Relaxed structures: MgLu2TiO6

In MgLu2TiO6, one Ti atom in 4 was replaced by Sc, Fe or Bi. All runs used one cell of 40 atoms, in which the atoms and the lattice relaxed.

MgLu2TiO6 (P21/c), relaxed in HSEsol:
{"group": "P2_1/c", "cell": {"a": 5.173, "b": 5.498, "c": 9.092, "beta": 124.19}, "sites": [["Lu", "4e", 0.2264, 0.0695, 0.7474], ["Mg", "2a", 0, 0, 0], ["O", "4e", 0.1398, 0.1869, 0.4414], ["O", "4e", 0.2506, 0.703, 0.4333], ["O", "4e", 0.3796, 0.0481, 0.2577], ["Ti", "2d", 0.5, 0, 0.5]]}

Sc substituting for Ti in MgLu2TiO6 (P21/c), 1 in 4, spin-polarized, relaxed in r2SCAN:
{"group": "P-1", "cell": {"a": 7.634, "b": 7.648, "c": 9.188, "alpha": 112.6, "beta": 112.45, "gamma": 93.55}, "sites": [["Lu", "2i", 0.1473, 0.0781, 0.7468], ["Lu", "2i", 0.1742, 0.6046, 0.7535], ["Lu", "2i", 0.3291, 0.8991, 0.2468], ["Lu", "2i", 0.3532, 0.4246, 0.253], ["Mg", "1a", 0, 0, 0], ["Mg", "1e", 0.5, 0.5, 0], ["Mg", "2i", 0.2494, 0.75, 0.5005], ["O", "2i", 0.021, 0.2117, 0.9256], ["O", "2i", 0.0253, 0.7303, 0.5719], ["O", "2i", 0.0871, 0.53, 0.2539], ["O", "2i", 0.1635, 0.9769, 0.442], ["O", "2i", 0.2197, 0.1696, 0.2598], ["O", "2i", 0.228, 0.9106, 0.9432], ["O", "2i", 0.2799, 0.3341, 0.7411], ["O", "2i", 0.2899, 0.5937, 0.0684], ["O", "2i", 0.338, 0.5255, 0.5631], ["O", "2i", 0.4148, 0.9649, 0.7573], ["O", "2i", 0.474, 0.2723, 0.0673], ["O", "2i", 0.4767, 0.7747, 0.4334], ["Sc", "1c", 0, 0.5, 0], ["Ti", "1d", 0.5, 0, 0], ["Ti", "2i", 0.2491, 0.2492, 0.4991]]}

Sc substituting for Ti in MgLu2TiO6 (P21/c), 1 in 4, spin-polarized, relaxed in PBEsol:
{"group": "P-1", "cell": {"a": 7.612, "b": 7.626, "c": 9.161, "alpha": 112.6, "beta": 112.41, "gamma": 93.64}, "sites": [["Lu", "2i", 0.1473, 0.0775, 0.7463], ["Lu", "2i", 0.1744, 0.6045, 0.7543], ["Lu", "2i", 0.3285, 0.8988, 0.2474], ["Lu", "2i", 0.3534, 0.4261, 0.2532], ["Mg", "1a", 0, 0, 0], ["Mg", "1e", 0.5, 0.5, 0], ["Mg", "2i", 0.2491, 0.7494, 0.5004], ["O", "2i", 0.02, 0.2113, 0.9241], ["O", "2i", 0.0255, 0.7308, 0.5732], ["O", "2i", 0.087, 0.5291, 0.2533], ["O", "2i", 0.1631, 0.9767, 0.442], ["O", "2i", 0.2213, 0.1701, 0.2601], ["O", "2i", 0.2276, 0.9107, 0.9425], ["O", "2i", 0.2792, 0.3337, 0.7409], ["O", "2i", 0.2898, 0.5942, 0.0685], ["O", "2i", 0.3384, 0.5257, 0.5638], ["O", "2i", 0.4155, 0.9662, 0.7577], ["O", "2i", 0.4744, 0.2725, 0.0681], ["O", "2i", 0.4767, 0.7747, 0.433], ["Sc", "1c", 0, 0.5, 0], ["Ti", "1d", 0.5, 0, 0], ["Ti", "2i", 0.2488, 0.2497, 0.4985]]}

Sc substituting for Ti in MgLu2TiO6 (P21/c), 1 in 4, spin-polarized, relaxed in r2SCAN+rVV10:
{"group": "P-1", "cell": {"a": 7.616, "b": 7.63, "c": 9.149, "alpha": 112.62, "beta": 112.5, "gamma": 93.62}, "sites": [["Lu", "2i", 0.1482, 0.0781, 0.7471], ["Lu", "2i", 0.1744, 0.604, 0.7534], ["Lu", "2i", 0.3289, 0.8996, 0.247], ["Lu", "2i", 0.3525, 0.4243, 0.2525], ["Mg", "1a", 0, 0, 0], ["Mg", "1e", 0.5, 0.5, 0], ["Mg", "2i", 0.2502, 0.7503, 0.5012], ["O", "2i", 0.0224, 0.2124, 0.9266], ["O", "2i", 0.0249, 0.7291, 0.571], ["O", "2i", 0.0872, 0.5306, 0.2544], ["O", "2i", 0.1629, 0.9765, 0.4422], ["O", "2i", 0.219, 0.1691, 0.2592], ["O", "2i", 0.2277, 0.9102, 0.9432], ["O", "2i", 0.2812, 0.3344, 0.7419], ["O", "2i", 0.2898, 0.5942, 0.0679], ["O", "2i", 0.3386, 0.5257, 0.5629], ["O", "2i", 0.4147, 0.9637, 0.7566], ["O", "2i", 0.4729, 0.2719, 0.0662], ["O", "2i", 0.4769, 0.7756, 0.434], ["Sc", "1c", 0, 0.5, 0], ["Ti", "1d", 0.5, 0, 0], ["Ti", "2i", 0.2492, 0.2491, 0.4992]]}

Sc substituting for Ti in MgLu2TiO6 (P21/c), 1 in 4, spin-polarized, relaxed in HSEsol:
{"group": "P-1", "cell": {"a": 7.588, "b": 7.591, "c": 9.104, "alpha": 112.45, "beta": 112.57, "gamma": 93.36}, "sites": [["Lu", "2i", 0.1468, 0.0789, 0.7468], ["Lu", "2i", 0.1774, 0.607, 0.7537], ["Lu", "2i", 0.3291, 0.8987, 0.2455], ["Lu", "2i", 0.3565, 0.4242, 0.2543], ["Mg", "1a", 0, 0, 0], ["Mg", "1e", 0.5, 0.5, 0], ["Mg", "2i", 0.2526, 0.7539, 0.5031], ["O", "2i", 0.0194, 0.213, 0.9253], ["O", "2i", 0.0253, 0.7321, 0.5715], ["O", "2i", 0.0879, 0.5306, 0.2548], ["O", "2i", 0.1651, 0.9782, 0.443], ["O", "2i", 0.2192, 0.1702, 0.2605], ["O", "2i", 0.2296, 0.9129, 0.9446], ["O", "2i", 0.281, 0.335, 0.7403], ["O", "2i", 0.2875, 0.5915, 0.0667], ["O", "2i", 0.3341, 0.5247, 0.5597], ["O", "2i", 0.4145, 0.9642, 0.7582], ["O", "2i", 0.4769, 0.2726, 0.0683], ["O", "2i", 0.4773, 0.773, 0.4329], ["Sc", "1c", 0, 0.5, 0], ["Ti", "1d", 0.5, 0, 0], ["Ti", "2i", 0.2483, 0.2474, 0.4985]]}

Fe substituting for Ti in MgLu2TiO6 (P21/c), 1 in 4, spin-polarized, relaxed in r2SCAN:
{"group": "P-1", "cell": {"a": 7.559, "b": 7.651, "c": 9.128, "alpha": 112.5, "beta": 112.69, "gamma": 93.89}, "sites": [["Fe", "1c", 0, 0.5, 0], ["Lu", "2i", 0.1495, 0.0782, 0.747], ["Lu", "2i", 0.1711, 0.6004, 0.751], ["Lu", "2i", 0.3183, 0.8947, 0.243], ["Lu", "2i", 0.3463, 0.4176, 0.2468], ["Mg", "1a", 0, 0, 0], ["Mg", "1e", 0.5, 0.5, 0], ["Mg", "2i", 0.2531, 0.752, 0.5011], ["O", "2i", 0.0233, 0.7226, 0.5635], ["O", "2i", 0.0294, 0.2182, 0.9331], ["O", "2i", 0.0824, 0.5364, 0.2372], ["O", "2i", 0.1633, 0.9772, 0.4418], ["O", "2i", 0.2166, 0.1671, 0.2591], ["O", "2i", 0.2245, 0.9094, 0.9389], ["O", "2i", 0.2626, 0.5841, 0.0535], ["O", "2i", 0.2884, 0.3359, 0.7456], ["O", "2i", 0.3385, 0.5253, 0.5591], ["O", "2i", 0.4197, 0.9657, 0.7574], ["O", "2i", 0.4726, 0.7702, 0.4265], ["O", "2i", 0.4769, 0.2742, 0.0657], ["Ti", "1d", 0.5, 0, 0], ["Ti", "2i", 0.2535, 0.2519, 0.502]]}

Fe substituting for Ti in MgLu2TiO6 (P21/c), 1 in 4, spin-polarized, relaxed in PBEsol (doubtful):
{"group": "P-1", "cell": {"a": 7.564, "b": 7.566, "c": 9.093, "alpha": 112.42, "beta": 112.92, "gamma": 93.74}, "sites": [["Fe", "1c", 0, 0.5, 0], ["Lu", "2i", 0.1491, 0.0794, 0.7476], ["Lu", "2i", 0.1711, 0.6, 0.754], ["Lu", "2i", 0.3193, 0.8909, 0.2421], ["Lu", "2i", 0.3462, 0.4208, 0.2449], ["Mg", "1a", 0, 0, 0], ["Mg", "1e", 0.5, 0.5, 0], ["Mg", "2i", 0.2538, 0.753, 0.5024], ["O", "2i", 0.0238, 0.7226, 0.5648], ["O", "2i", 0.0306, 0.2338, 0.9387], ["O", "2i", 0.0809, 0.5389, 0.2337], ["O", "2i", 0.1618, 0.9752, 0.4394], ["O", "2i", 0.2143, 0.1654, 0.256], ["O", "2i", 0.2225, 0.9138, 0.9372], ["O", "2i", 0.2678, 0.5857, 0.0528], ["O", "2i", 0.2877, 0.3343, 0.7437], ["O", "2i", 0.3385, 0.5258, 0.5584], ["O", "2i", 0.4199, 0.9694, 0.758], ["O", "2i", 0.4733, 0.7698, 0.4273], ["O", "2i", 0.4802, 0.2749, 0.0688], ["Ti", "1d", 0.5, 0, 0], ["Ti", "2i", 0.2521, 0.2523, 0.4997]]}

Fe substituting for Ti in MgLu2TiO6 (P21/c), 1 in 4, spin-polarized, relaxed in r2SCAN+rVV10:
{"group": "P-1", "cell": {"a": 7.542, "b": 7.632, "c": 9.094, "alpha": 112.51, "beta": 112.7, "gamma": 93.94}, "sites": [["Fe", "1c", 0, 0.5, 0], ["Lu", "2i", 0.15, 0.078, 0.7473], ["Lu", "2i", 0.1711, 0.5998, 0.7508], ["Lu", "2i", 0.3184, 0.8951, 0.2433], ["Lu", "2i", 0.346, 0.4178, 0.2467], ["Mg", "1a", 0, 0, 0], ["Mg", "1e", 0.5, 0.5, 0], ["Mg", "2i", 0.2531, 0.7519, 0.501], ["O", "2i", 0.023, 0.7218, 0.5629], ["O", "2i", 0.0303, 0.219, 0.934], ["O", "2i", 0.0827, 0.5376, 0.2379], ["O", "2i", 0.1629, 0.9769, 0.4419], ["O", "2i", 0.2157, 0.1668, 0.2585], ["O", "2i", 0.2241, 0.9091, 0.9389], ["O", "2i", 0.2631, 0.5845, 0.0533], ["O", "2i", 0.2891, 0.3359, 0.746], ["O", "2i", 0.3389, 0.5255, 0.5588], ["O", "2i", 0.4196, 0.9649, 0.7568], ["O", "2i", 0.473, 0.7712, 0.4272], ["O", "2i", 0.4762, 0.2739, 0.0651], ["Ti", "1d", 0.5, 0, 0], ["Ti", "2i", 0.2534, 0.2518, 0.5019]]}

Fe substituting for Ti in MgLu2TiO6 (P21/c), 1 in 4, spin-polarized, relaxed in HSE06:
{"group": "P-1", "cell": {"a": 7.565, "b": 7.654, "c": 9.14, "alpha": 112.52, "beta": 112.73, "gamma": 93.74}, "sites": [["Fe", "1c", 0, 0.5, 0], ["Lu", "2i", 0.1487, 0.079, 0.747], ["Lu", "2i", 0.1707, 0.6013, 0.7513], ["Lu", "2i", 0.3192, 0.8947, 0.2431], ["Lu", "2i", 0.3475, 0.4173, 0.2473], ["Mg", "1a", 0, 0, 0], ["Mg", "1e", 0.5, 0.5, 0], ["Mg", "2i", 0.2534, 0.7523, 0.5014], ["O", "2i", 0.0226, 0.7238, 0.5632], ["O", "2i", 0.0275, 0.218, 0.9327], ["O", "2i", 0.0822, 0.5364, 0.2354], ["O", "2i", 0.1652, 0.9789, 0.4428], ["O", "2i", 0.2162, 0.1674, 0.2605], ["O", "2i", 0.2263, 0.9111, 0.9399], ["O", "2i", 0.2615, 0.5827, 0.0532], ["O", "2i", 0.289, 0.3364, 0.7447], ["O", "2i", 0.3366, 0.5239, 0.5582], ["O", "2i", 0.4192, 0.965, 0.7585], ["O", "2i", 0.4733, 0.769, 0.4268], ["O", "2i", 0.4778, 0.2736, 0.0655], ["Ti", "1d", 0.5, 0, 0], ["Ti", "2i", 0.2534, 0.252, 0.502]]}

Fe substituting for Ti in MgLu2TiO6 (P21/c), 1 in 4, spin-polarized, relaxed in HSEsol:
{"group": "P-1", "cell": {"a": 7.511, "b": 7.596, "c": 9.054, "alpha": 112.54, "beta": 112.73, "gamma": 93.81}, "sites": [["Fe", "1c", 0, 0.5, 0], ["Lu", "2i", 0.1494, 0.0784, 0.7471], ["Lu", "2i", 0.1709, 0.6006, 0.7511], ["Lu", "2i", 0.3191, 0.895, 0.2432], ["Lu", "2i", 0.347, 0.4178, 0.2473], ["Mg", "1a", 0, 0, 0], ["Mg", "1e", 0.5, 0.5, 0], ["Mg", "2i", 0.2532, 0.752, 0.5011], ["O", "2i", 0.0223, 0.7229, 0.5626], ["O", "2i", 0.0285, 0.2191, 0.9335], ["O", "2i", 0.0823, 0.5374, 0.2361], ["O", "2i", 0.1646, 0.9785, 0.4428], ["O", "2i", 0.2154, 0.167, 0.2596], ["O", "2i", 0.2256, 0.9108, 0.9396], ["O", "2i", 0.2617, 0.5831, 0.0529], ["O", "2i", 0.2894, 0.3363, 0.7452], ["O", "2i", 0.3371, 0.5242, 0.558], ["O", "2i", 0.4192, 0.9644, 0.7578], ["O", "2i", 0.4734, 0.7696, 0.4271], ["O", "2i", 0.4773, 0.2733, 0.0651], ["Ti", "1d", 0.5, 0, 0], ["Ti", "2i", 0.2531, 0.2517, 0.5018]]}

Bi substituting for Ti in MgLu2TiO6 (P21/c), 1 in 4, spin-polarized, relaxed in r2SCAN:
{"group": "P-1", "cell": {"a": 7.647, "b": 7.679, "c": 9.304, "alpha": 112.64, "beta": 111.76, "gamma": 93.49}, "sites": [["Bi", "1c", 0, 0.5, 0], ["Lu", "2i", 0.147, 0.0747, 0.7382], ["Lu", "2i", 0.1806, 0.613, 0.7506], ["Lu", "2i", 0.3417, 0.9126, 0.2601], ["Lu", "2i", 0.3645, 0.4271, 0.2626], ["Mg", "1a", 0, 0, 0], ["Mg", "1e", 0.5, 0.5, 0], ["Mg", "2i", 0.248, 0.7486, 0.4988], ["O", "2i", 0.0098, 0.1942, 0.909], ["O", "2i", 0.0267, 0.7341, 0.5735], ["O", "2i", 0.0874, 0.5218, 0.2616], ["O", "2i", 0.1643, 0.9804, 0.449], ["O", "2i", 0.2225, 0.1732, 0.2637], ["O", "2i", 0.2301, 0.9106, 0.9452], ["O", "2i", 0.2752, 0.3371, 0.7401], ["O", "2i", 0.309, 0.6026, 0.0879], ["O", "2i", 0.3357, 0.5252, 0.5622], ["O", "2i", 0.4118, 0.9606, 0.7575], ["O", "2i", 0.4762, 0.2734, 0.0707], ["O", "2i", 0.4813, 0.7821, 0.4424], ["Ti", "1d", 0.5, 0, 0], ["Ti", "2i", 0.2445, 0.2486, 0.4976]]}

Bi substituting for Ti in MgLu2TiO6 (P21/c), 1 in 4, spin-polarized, relaxed in PBEsol:
{"group": "P-1", "cell": {"a": 7.625, "b": 7.659, "c": 9.283, "alpha": 112.6, "beta": 111.67, "gamma": 93.54}, "sites": [["Bi", "1c", 0, 0.5, 0], ["Lu", "2i", 0.1468, 0.0744, 0.7371], ["Lu", "2i", 0.182, 0.6142, 0.7508], ["Lu", "2i", 0.3419, 0.9133, 0.2609], ["Lu", "2i", 0.3656, 0.4286, 0.2637], ["Mg", "1a", 0, 0, 0], ["Mg", "1e", 0.5, 0.5, 0], ["Mg", "2i", 0.2476, 0.7486, 0.4983], ["O", "2i", 0.0068, 0.1924, 0.9056], ["O", "2i", 0.0272, 0.7348, 0.5745], ["O", "2i", 0.0866, 0.5194, 0.2614], ["O", "2i", 0.164, 0.9809, 0.4499], ["O", "2i", 0.2236, 0.174, 0.2642], ["O", "2i", 0.2301, 0.9107, 0.9453], ["O", "2i", 0.2743, 0.3375, 0.7398], ["O", "2i", 0.3106, 0.6034, 0.0907], ["O", "2i", 0.3354, 0.5254, 0.5618], ["O", "2i", 0.4119, 0.9611, 0.7577], ["O", "2i", 0.4769, 0.2739, 0.072], ["O", "2i", 0.4817, 0.7828, 0.4426], ["Ti", "1d", 0.5, 0, 0], ["Ti", "2i", 0.2439, 0.2486, 0.4972]]}

Bi substituting for Ti in MgLu2TiO6 (P21/c), 1 in 4, spin-polarized, relaxed in r2SCAN+rVV10:
{"group": "P-1", "cell": {"a": 7.631, "b": 7.661, "c": 9.261, "alpha": 112.64, "beta": 111.82, "gamma": 93.57}, "sites": [["Bi", "1c", 0, 0.5, 0], ["Lu", "2i", 0.148, 0.0746, 0.739], ["Lu", "2i", 0.1809, 0.6124, 0.7505], ["Lu", "2i", 0.3411, 0.913, 0.2598], ["Lu", "2i", 0.3635, 0.4268, 0.2621], ["Mg", "1a", 0, 0, 0], ["Mg", "1e", 0.5, 0.5, 0], ["Mg", "2i", 0.248, 0.7487, 0.4987], ["O", "2i", 0.0115, 0.1951, 0.9104], ["O", "2i", 0.0263, 0.733, 0.5727], ["O", "2i", 0.0873, 0.5221, 0.262], ["O", "2i", 0.1639, 0.9798, 0.4487], ["O", "2i", 0.2212, 0.1727, 0.2626], ["O", "2i", 0.2298, 0.9101, 0.9455], ["O", "2i", 0.2762, 0.3373, 0.7408], ["O", "2i", 0.309, 0.6034, 0.0872], ["O", "2i", 0.3364, 0.5254, 0.562], ["O", "2i", 0.4117, 0.9592, 0.7568], ["O", "2i", 0.4746, 0.2728, 0.0693], ["O", "2i", 0.4814, 0.7825, 0.4427], ["Ti", "1d", 0.5, 0, 0], ["Ti", "2i", 0.2446, 0.2486, 0.4978]]}

Bi substituting for Ti in MgLu2TiO6 (P21/c), 1 in 4, spin-polarized, relaxed in HSE06:
{"group": "P-1", "cell": {"a": 7.649, "b": 7.68, "c": 9.321, "alpha": 112.68, "beta": 111.79, "gamma": 93.34}, "sites": [["Bi", "1c", 0, 0.5, 0], ["Lu", "2i", 0.1459, 0.0749, 0.7379], ["Lu", "2i", 0.1799, 0.6136, 0.7507], ["Lu", "2i", 0.3421, 0.9115, 0.2595], ["Lu", "2i", 0.3649, 0.4262, 0.2624], ["Mg", "1a", 0, 0, 0], ["Mg", "1e", 0.5, 0.5, 0], ["Mg", "2i", 0.2479, 0.7484, 0.4987], ["O", "2i", 0.0091, 0.1954, 0.9098], ["O", "2i", 0.0261, 0.7355, 0.5734], ["O", "2i", 0.0875, 0.5226, 0.2601], ["O", "2i", 0.1662, 0.9816, 0.4495], ["O", "2i", 0.2226, 0.1733, 0.2654], ["O", "2i", 0.2315, 0.9125, 0.946], ["O", "2i", 0.2752, 0.3367, 0.7384], ["O", "2i", 0.307, 0.6003, 0.0864], ["O", "2i", 0.334, 0.524, 0.5619], ["O", "2i", 0.4118, 0.9606, 0.7586], ["O", "2i", 0.4779, 0.2729, 0.0709], ["O", "2i", 0.4815, 0.7803, 0.442], ["Ti", "1d", 0.5, 0, 0], ["Ti", "2i", 0.2449, 0.2487, 0.4979]]}

Bi substituting for Ti in MgLu2TiO6 (P21/c), 1 in 4, spin-polarized, relaxed in HSEsol:
{"group": "P-1", "cell": {"a": 7.597, "b": 7.628, "c": 9.222, "alpha": 112.68, "beta": 111.83, "gamma": 93.46}, "sites": [["Bi", "1c", 0, 0.5, 0], ["Lu", "2i", 0.1469, 0.0746, 0.7383], ["Lu", "2i", 0.1806, 0.6131, 0.7506], ["Lu", "2i", 0.3415, 0.9126, 0.2597], ["Lu", "2i", 0.3639, 0.4266, 0.2624], ["Mg", "1a", 0, 0, 0], ["Mg", "1e", 0.5, 0.5, 0], ["Mg", "2i", 0.2481, 0.7488, 0.4989], ["O", "2i", 0.0096, 0.1956, 0.9098], ["O", "2i", 0.0258, 0.7344, 0.5728], ["O", "2i", 0.0873, 0.5225, 0.2609], ["O", "2i", 0.1653, 0.9814, 0.4497], ["O", "2i", 0.221, 0.1728, 0.2639], ["O", "2i", 0.2313, 0.9117, 0.9464], ["O", "2i", 0.2763, 0.3373, 0.7394], ["O", "2i", 0.3075, 0.6014, 0.0869], ["O", "2i", 0.335, 0.524, 0.5613], ["O", "2i", 0.4114, 0.9589, 0.7577], ["O", "2i", 0.4764, 0.2724, 0.0698], ["O", "2i", 0.4823, 0.7819, 0.4432], ["Ti", "1d", 0.5, 0, 0], ["Ti", "2i", 0.2448, 0.2488, 0.498]]}
